Relaxed surfaces of Zr2AlN (P63/mmc)

Miller indices refer to the conventional cell with roughly a = 3.2 Å, c = 14.2 Å. A slab's termination, or an adsorbate's site, needn't be the most stable one. Unless it was free, the lattice is the bulk crystal's, which may come from another functional.

A (10-15) slab (12 Al, 12 N and 24 Zr atoms), relaxed in r2SCAN with the first 18 atoms held:
48
Lattice="3.2443 0 0 1.6221 20.1162 0 0 0 26.7309" pbc="T T F"
Zr 1.622 10.045 11.187
Zr 3.244 19.776 11.522
N 3.244 1.229 11.744
Zr 1.622 2.797 11.966
Zr 3.244 12.529 12.301
Al 3.244 15.498 12.582
N 3.244 10.306 12.75
Al 3.244 5.113 12.917
Zr 3.244 8.083 13.198
Zr 1.622 17.814 13.533
N 3.244 19.383 13.755
Zr 3.244 0.835 13.977
Zr 1.622 10.566 14.312
Al 1.622 13.536 14.593
N 1.622 8.344 14.761
Al 1.622 3.151 14.928
Zr 1.622 6.121 15.209
Zr 3.244 15.852 15.544
Zr 1.622 3.64 7.613
N 3.244 5.178 7.65
Zr 1.622 6.643 8.022
Zr 3.244 16.182 8.263
Al 3.244 19.163 8.71
N 3.244 14.214 8.847
Al 3.244 8.882 9.01
Zr 3.244 12.124 9.239
Zr 3.244 1.577 9.501
N 1.622 3.171 9.731
Zr 3.244 4.756 9.981
Zr 1.622 14.528 10.32
Al 1.622 17.446 10.506
N 1.622 12.277 10.722
Al 1.622 7.088 10.919
N 1.622 17.431 15.785
Zr 3.244 18.995 15.947
Zr 3.244 8.623 16.347
Al 3.244 11.922 16.343
N 3.244 6.371 16.785
Al 3.244 1.204 17.005
Zr 3.244 4.13 17.175
Zr 1.622 14.023 17.554
Al 1.622 10.432 17.892
N 3.244 15.5 17.917
Zr 1.622 17.049 17.976
Zr 1.622 6.525 18.276
N 1.622 4.456 18.649
Al 3.244 19.591 18.773
Zr 1.622 2.482 19.24
